Relaxed crystal structures

Ba3Fe2O5Br2 (I213), relaxed in r2SCAN+U+rVV10:
{"group": "I2_13", "cell": {"a": 10.059}, "sites": [["Ba", "12b", 0.4042, 0, 0.25], ["Fe", "8a", 0.0948, 0.0948, 0.0948], ["O", "8a", 0.4892, 0.4892, 0.4892], ["O", "12b", 0.1383, 0, 0.25], ["Br", "8a", 0.3087, 0.3087, 0.3087]]}

FeMoO4Br (P4/nmm), relaxed in r2SCAN+U+rVV10:
{"group": "P4/nmm", "origin": 2, "cell": {"a": 6.701, "c": 5.491}, "sites": [["Mo", "2a", 0.75, 0.25, 0], ["Fe", "2c", 0.25, 0.25, 0.2552], ["O", "8i", 0.25, 0.5366, 0.188], ["Br", "2c", 0.25, 0.25, 0.6896]]}

FeMoO4Br (P4/nmm), relaxed in r2SCAN+U:
{"group": "P4/nmm", "origin": 2, "cell": {"a": 6.703, "c": 5.723}, "sites": [["Mo", "2a", 0.75, 0.25, 0], ["Fe", "2c", 0.25, 0.25, 0.2548], ["O", "8i", 0.25, 0.5355, 0.1784], ["Br", "2c", 0.25, 0.25, 0.6695]]}

FeMoO4Br (Imm2), relaxed in r2SCAN+U+rVV10:
{"group": "Imm2", "cell": {"a": 6.802, "b": 6.281, "c": 5.948}, "sites": [["Fe", "2a", 0, 0, 0], ["Br", "2a", 0, 0, 0.4041], ["Mo", "2b", 0, 0.5, 0.6791], ["O", "4c", 0.2917, 0, 1.0035], ["O", "4d", 0, 0.2738, 0.8577]]}

FeTiO3Br (Pmm2), relaxed in r2SCAN+U+rVV10:
{"group": "Pmm2", "cell": {"a": 3.749, "b": 3.141, "c": 7.419}, "sites": [["Fe", "1b", 0, 0.5, 0.134], ["Ti", "1c", 0.5, 0, 0.8594], ["O", "1d", 0.5, 0.5, 0.0689], ["O", "1a", 0, 0, 0.9427], ["O", "1d", 0.5, 0.5, 0.7274], ["Br", "1a", 0, 0, 0.3913]]}

FeCrO4Br (Imm2), relaxed in r2SCAN+U+rVV10:
{"group": "Imm2", "cell": {"a": 6.626, "b": 6.072, "c": 5.853}, "sites": [["Fe", "2a", 0, 0, 0], ["Br", "2a", 0, 0, 0.4021], ["Cr", "2b", 0, 0.5, 0.6803], ["O", "4c", 0.3018, 0, 0.0137], ["O", "4d", 0, 0.2805, 0.8474]]}

FeWO4Br (Imm2), relaxed in r2SCAN+U+rVV10:
{"group": "Imm2", "cell": {"a": 6.811, "b": 6.299, "c": 5.974}, "sites": [["Fe", "2a", 0, 0, 0], ["Br", "2a", 0, 0, 0.4047], ["W", "2b", 0, 0.5, 0.6804], ["O", "4c", 0.2903, 0, 0.0043], ["O", "4d", 0, 0.2734, 0.8589]]}

FeMoO4Br (Cm), relaxed in r2SCAN+U+rVV10:
{"group": "Cm", "cell": {"a": 11.978, "b": 3.715, "c": 5.366, "beta": 92.27}, "sites": [["Mo", "2a", 0.9985, 0, 0.91], ["Fe", "2a", 0.7037, 0, 0.0858], ["O", "2a", 0.9834, 0, 0.5991], ["O", "2a", 0.8624, 0, 1.0271], ["O", "2a", 0.5291, 0, -0.0105], ["O", "2a", 0.1615, 0, 1.0217], ["Br", "2a", 0.7139, 0, 0.5253]]}

FeMoO4Br (Imm2), relaxed in r2SCAN+U:
{"group": "Imm2", "cell": {"a": 6.826, "b": 6.212, "c": 6.181}, "sites": [["Fe", "2a", 0, 0, 0], ["Br", "2a", 0, 0, 0.3902], ["Mo", "2b", 0, 0.5, 0.6781], ["O", "4c", 0.2919, 0, 0.01], ["O", "4d", 0, 0.2696, 0.8482]]}
